Relaxed structures: amorphous Co70P24Ta6

A learned potential made each cell by melting and quenching, and DFT then relaxed it at 0 K.

A cell of the glass, with its volume free (Co70P24Ta6), relaxed in r2SCAN:
100
Lattice="10.4014 0 0 0 10.4014 0 0 0 10.4014" pbc="T T T"
Co 6.187 4.025 0.038
Co 8.444 5.386 0.173
Co 4.268 7.769 0.423
Co 9.074 8.614 0.354
P 3.957 9.942 0.365
Co 6.906 7.35 0.504
Co 5.205 1.542 0.602
Co 1.927 8.631 0.57
P 1.156 2.119 0.815
Co 6.053 9.591 0.808
Co 0.769 4.269 1.029
Ta 3.516 3.473 1.115
Co 0.28 6.638 1.08
P 5.004 5.736 1.222
Co 2.721 6.095 1.178
P 9.144 0.054 1.447
Co 2.794 0.979 1.425
P 7.761 3.42 1.503
Co 9.61 2.174 1.844
P 8.666 7.006 1.84
Co 7.206 1.132 1.916
Co 6.912 5.483 2.271
Co 5.776 3.246 2.403
Co 9.279 4.854 2.453
Co 5.523 7.59 2.513
Co 3.521 9.206 2.531
P 1.827 7.619 2.627
Co 10.226 8.626 2.561
Co 7.718 9.004 2.552
Co 4.67 1.276 2.941
Co 1.492 2.528 3.009
P 5.653 9.685 3.056
Co 4.458 5.34 3.231
Co 1.397 5.395 3.191
P 2.494 0.545 3.555
Co 9.09 0.451 3.576
Co 7.924 2.716 3.635
P 3.004 3.893 3.71
Co 8.537 7.056 4.039
P 9.97 2.364 4.121
P 6.269 6.462 4.193
Co 6.784 0.637 4.274
P 9.901 5.3 4.437
Co 1.785 9.043 4.373
Co 7.648 4.827 4.589
P 9.699 9.044 4.552
Ta 3.953 7.613 4.656
Ta 5.547 2.684 4.89
Co 6.478 8.578 4.884
Co 4.329 10.291 4.873
Co 3.041 2.165 4.977
Co 0.878 0.964 5.126
Co 0.787 7.012 5.125
Co 0.868 3.744 5.274
Co 2.761 5.531 5.264
Co 5.188 5.111 5.565
Co 8.863 3.051 6.01
Ta 8.612 0.431 6.099
P 6.035 0.366 6.336
Co 8.845 8.103 6.321
P 7.025 4.036 6.446
Co 0.494 9.295 6.374
P 3.603 3.869 6.532
Co 9.302 5.624 6.517
Ta 6.716 6.688 6.714
Co 2.406 7.854 6.711
Co 2.718 10.277 6.653
Co 4.764 8.809 6.767
Co 4.308 1.641 7.097
Co 1.869 2.328 7.059
P 10.321 3.773 7.421
Co 1.767 5.059 7.418
Co 4.137 6.472 7.388
Co 7.062 9.14 7.351
Co 6.85 2.1 7.533
Co 0.289 7.213 7.478
P 0.545 0.683 7.623
Co 5.562 4.317 7.964
Co 9.198 1.899 8.187
Co 8.165 4.367 8.299
Co 9.246 9.662 8.376
Co 1.276 9.294 8.634
Co 3.354 3.468 8.66
Co 8.409 7.16 8.67
Co 3.559 8.984 8.729
Co 5.489 0.128 8.875
Co 5.654 7.792 8.855
P 5.219 2.426 9.08
Co 10.36 5.424 9.091
Ta 2.69 1.065 9.211
Co 0.958 3.073 9.21
P 6.648 5.811 9.219
Co 2.269 7.007 9.16
P 7.357 9.183 9.486
Co 4.308 5.612 9.604
P 0.171 7.723 9.6
Co 7.667 1.065 9.846
P 2.13 4.914 9.76
Co 10.318 0.733 10.062
Co 9.142 3.178 10.152

A cell of the glass, with its volume free (Co70P24Ta6), relaxed in r2SCAN:
100
Lattice="10.4008 0 0 0 10.4008 0 0 0 10.4008" pbc="T T T"
Co 3.339 2.925 0.026
Co 4.763 0.839 0.111
Co 0.988 2.895 0.06
Co 8.442 9.093 0.085
Co 0.013 7.316 0.347
P 2.343 7.249 0.357
P 6.366 9.703 0.475
Co 7.444 1.229 0.593
Co 1.867 5.175 0.554
P 6.131 5.517 0.792
Co 7.401 3.765 0.971
Co 1.541 9.125 1.297
Co 8.122 6.205 1.398
Co 4.361 6.612 1.438
P 3.196 0.153 1.516
P 5.712 2.214 1.621
Co 9.607 10.384 1.73
Co 1.172 1.383 1.801
Co 9.21 2.337 1.78
Co 4.734 4.106 1.937
P 9.038 8.097 1.97
P 2.505 3.68 2.086
Co 5.629 0.097 2.339
Ta 6.309 7.997 2.306
Co 0.373 3.924 2.372
Co 0.017 6.201 2.391
Co 3.785 8.724 2.447
Co 3.688 1.936 2.595
Co 2.258 6.924 2.58
P 8.459 4.645 2.924
Co 6.262 5.599 3.105
Co 7.897 0.89 3.242
Co 6.802 3.098 3.273
Co 0.358 8.569 3.325
Co 2.153 0.003 3.598
P 4.108 6.006 3.599
Co 10.252 0.663 3.866
Co 8.24 7.084 3.898
Co 1.42 2.414 3.994
Co 9.249 2.807 4.138
Co 2.205 4.811 4.071
P 4.872 9.399 4.173
Co 7.025 9.394 4.329
Co 5.433 1.186 4.531
Co 9.94 5.239 4.497
P 1.37 6.813 4.535
Co 3.332 7.903 4.67
P 9.158 9.265 4.654
P 3.309 1.735 4.797
Ta 4.901 3.887 4.93
Co 7.413 4.643 5.147
P 7.18 2.265 5.257
Ta 5.904 7.125 5.265
Co 0.985 9.577 5.457
P 0.353 3.6 5.64
Co 10.044 7.371 5.578
Co 3.445 10.149 5.724
Co 8.487 0.543 5.911
Co 2.481 3.404 6.123
Co 3.54 5.83 6.078
Co 0.525 1.461 6.319
Co 8.075 8.355 6.307
Co 8.815 3.026 6.498
Co 1.117 5.509 6.479
Ta 6.008 10.094 6.547
Co 1.95 7.731 6.648
Co 4.346 1.894 6.733
P 6.029 5.203 6.885
Co 4.252 8.196 7.029
Ta 8.802 5.424 7.164
Co 6.478 3.078 7.329
P 1.738 10.295 7.42
Co 6.502 7.201 7.732
P 10.255 7.623 7.692
Co 4.215 4.085 7.826
P 9.378 1.558 7.881
Co 0.199 3.533 8.042
Co 9.933 9.815 8.021
Co 2.305 2.104 8.162
Co 3.664 0.017 8.265
Co 2.851 6.282 8.399
P 7.765 8.848 8.38
Co 7.547 0.594 8.498
P 5.487 1.338 8.505
Co 0.565 5.956 8.81
P 2.154 4.227 8.888
Co 5.636 9.321 8.888
P 4.688 7.28 8.957
Co 1.585 8.549 8.995
Co 8.159 3.012 9.119
Co 6.882 5.103 9.051
Co 8.595 6.892 9.239
Co 5.71 3.092 9.829
Co 4.341 5.127 9.938
Co 2.096 0.562 10.018
Co 9.736 1.368 10.058
P 0.137 9.74 10.136
Co 6.446 7.471 10.258
Ta 9.589 4.681 10.396
Co 3.773 8.855 10.359

A cell of the glass, with its volume free (Co70P24Ta6), relaxed in r2SCAN:
100
Lattice="10.3885 0 0 0 10.3885 0 0 0 10.3885" pbc="T T T"
Ta 6.101 9.594 0.48
Co 3.574 0.253 0.607
Ta 9.485 10.239 0.619
P 1.475 0.896 0.714
Co 1.945 7.142 0.681
Co 4.98 6.818 0.813
Co 7.469 1.578 1.01
Co 9.844 2.652 0.965
Co 3.927 4.411 0.962
Ta 10.218 5.39 1.23
P 3.791 8.675 1.319
P 4.059 2.32 1.404
Co 8.062 8.024 1.601
P 10.376 7.989 1.552
Co 1.714 3.285 1.689
Co 7.188 5.724 1.702
Co 5.996 3.382 1.925
P 8.204 3.771 1.932
Co 1.788 9.371 1.99
P 2.415 5.485 2.135
Co 5.326 0.811 2.569
Co 0.618 1.077 2.737
P 8.884 1.182 2.696
Co 7.378 10.055 2.689
Co 5.523 8.626 2.808
Co 2.965 1.194 2.911
Co 5.012 5.515 2.928
Co 3.357 7.336 2.879
Co 3.463 3.655 3.301
Co 9.088 6.622 3.321
Co 9.831 9.284 3.265
Co 1.052 7.335 3.371
Co 9.559 3.06 3.5
Co 0.976 4.801 3.684
Co 6.699 6.912 3.668
Co 7.39 4.55 3.837
Co 7.028 2.086 3.916
P 1.477 2.692 3.916
Co 3.711 9.653 4.04
P 5.408 3.631 4.231
P 1.453 9.617 4.171
Co 7.915 8.66 4.494
Co 3.161 5.734 4.72
Co 8.81 0.605 4.831
P 9.419 4.824 4.766
P 4.52 7.557 4.768
Co 4.416 1.588 4.891
Co 6.143 10.308 4.873
Co 2.027 1.043 5.261
P 1.026 6.229 5.289
Co 5.586 5.557 5.407
Co 9.869 7.818 5.417
Co 7.947 6.258 5.58
Co 2.236 8.098 5.626
Co 2.749 3.521 5.704
Co 0.294 3.21 5.805
Co 6.357 7.93 6.008
Co 8.131 3.627 6.091
Co 0.097 9.911 6.052
P 7.305 1.579 6.157
Co 5.509 3.169 6.383
Ta 4.128 9.656 6.477
Co 9.923 5.617 6.843
Co 7.887 9.783 6.754
P 4.085 4.782 6.958
Co 2.135 5.844 7.039
P 1.074 1.663 7.142
Co 4.384 7.062 7.197
Co 9.229 1.462 7.271
Co 3.41 1.766 7.298
Co 5.708 0.96 7.457
Co 8.333 7.496 7.635
Co 0.381 7.794 7.627
Co 1.866 10.045 7.619
Ta 6.681 5.265 7.741
Co 1.812 3.623 7.982
P 2.458 7.877 7.951
Co 6.024 8.999 8.082
Co 7.125 2.777 8.179
Co 9.654 3.682 8.189
Co 9.738 9.762 8.386
Co 4.78 3.596 8.727
P 4.101 0.359 8.895
P 9.045 5.695 8.971
Co 7.47 0.436 9.058
P 5.479 7.186 9.086
Co 0.509 1.595 9.238
Co 0.886 5.718 9.179
Ta 3.361 5.644 9.326
P 8.753 2.077 9.531
Co 3.818 8.556 9.451
P 8.013 8.768 9.465
Co 1.327 9.295 9.809
Co 2.883 2.396 9.914
Co 9.808 7.573 9.917
P 1.094 3.717 10.042
Co 7.359 6.713 9.973
Co 5.451 1.689 10.077
Co 7.954 4.136 10.162
P 5.844 4.795 10.365

A cell of the glass, with its volume free (Co70P24Ta6), relaxed in r2SCAN:
100
Lattice="10.3776 0 0 0 10.3776 0 0 0 10.3776" pbc="T T T"
Co 8.164 3.824 0.172
P 1.649 9.087 0.241
Co 1.524 4.713 0.32
Co 6.457 9.115 0.462
Co 4.429 5.259 0.649
Co 2.847 0.583 0.693
Co 6.906 6.094 0.687
P 8.65 9.791 0.674
Co 5.192 1.154 0.82
Co 0.23 0.529 0.998
Co 3.234 3.049 1.071
Co 10.331 3.009 1.077
Co 2.417 7.175 1.059
Co 8.196 1.578 1.253
Ta 9.704 5.798 1.255
Co 5.048 7.473 1.328
Co 10.286 8.309 1.538
Ta 6.273 3.51 1.786
Co 7.793 7.959 2.095
Co 1.721 1.817 2.34
P 3.121 5.48 2.364
Co 4.482 9.83 2.361
Co 6.833 10.205 2.488
Co 8.71 3.772 2.633
Co 1.411 4.299 2.789
P 7.494 5.693 2.776
Ta 1.846 9.591 2.78
P 9.789 1.839 2.898
Co 9.149 10.141 2.859
P 5.217 1.54 3.029
Co 5.302 5.622 3.131
Co 1.154 6.835 3.237
Co 3.587 7.491 3.167
Co 3.912 3.442 3.298
Co 5.86 8.175 3.503
Co 7.461 1.824 3.64
Co 9.206 6.971 3.666
P 10.067 5.028 3.921
Co 3.43 1.052 4.307
P 1.858 2.759 4.33
Co 0.003 8.85 4.361
P 3.922 9.231 4.408
Co 0.738 0.946 4.46
Co 7.106 4.234 4.493
Co 3.186 5.585 4.619
Co 7.904 8.828 4.564
Co 7.088 6.617 4.826
Co 9.423 2.962 4.92
Co 5.858 10.272 4.891
Co 2.211 8.019 5.036
Co 8.869 0.554 5.098
Co 5.553 2.382 5.095
P 5.072 4.616 5.181
Co 1.075 4.482 5.526
Co 3.355 3.242 5.732
Co 10.376 6.983 5.88
Ta 4.907 7.359 5.865
P 7.497 2.693 6.02
P 1.278 9.789 5.959
Ta 8.89 5.062 6.325
P 2.113 6.319 6.325
P 4.2 1.434 6.549
Co 3.519 9.756 6.494
P 7.36 9.542 6.584
Co 1.993 1.349 6.924
Co 9.627 9.339 6.865
Co 3.942 5.249 6.98
Co 6.374 5.4 6.95
Co 7.915 7.433 7.088
Co 6.063 0.723 7.302
Co 8.477 1.254 7.254
Co 10.362 3.003 7.435
P 2.112 3.519 7.411
Co 1.524 8.098 7.479
Co 5.433 3.202 7.553
P 0.14 0.707 7.932
Co 7.942 3.529 8.035
Co 0.95 5.372 7.999
P 9.851 7.492 8.052
Co 5.838 8.646 8.089
P 3.637 8.384 8.176
Co 4.069 1.517 8.82
Co 2.288 10.084 8.764
Co 4.628 6.627 8.946
P 6.787 6.832 8.863
Co 7.859 10.075 8.933
Co 3.353 4.159 9.038
Co 8.802 5.72 8.988
P 5.623 0.061 9.321
Co 6.251 4.646 9.292
Co 6.814 1.998 9.448
P 10.067 3.998 9.419
Co 10.248 9.464 9.378
Co 9.311 1.763 9.498
P 2.595 6.172 9.476
Ta 1.592 2.181 9.605
Co 0.613 7.07 9.822
Co 8.483 7.842 9.989
P 4.927 3.113 10.055
Co 4.073 9.083 10.294
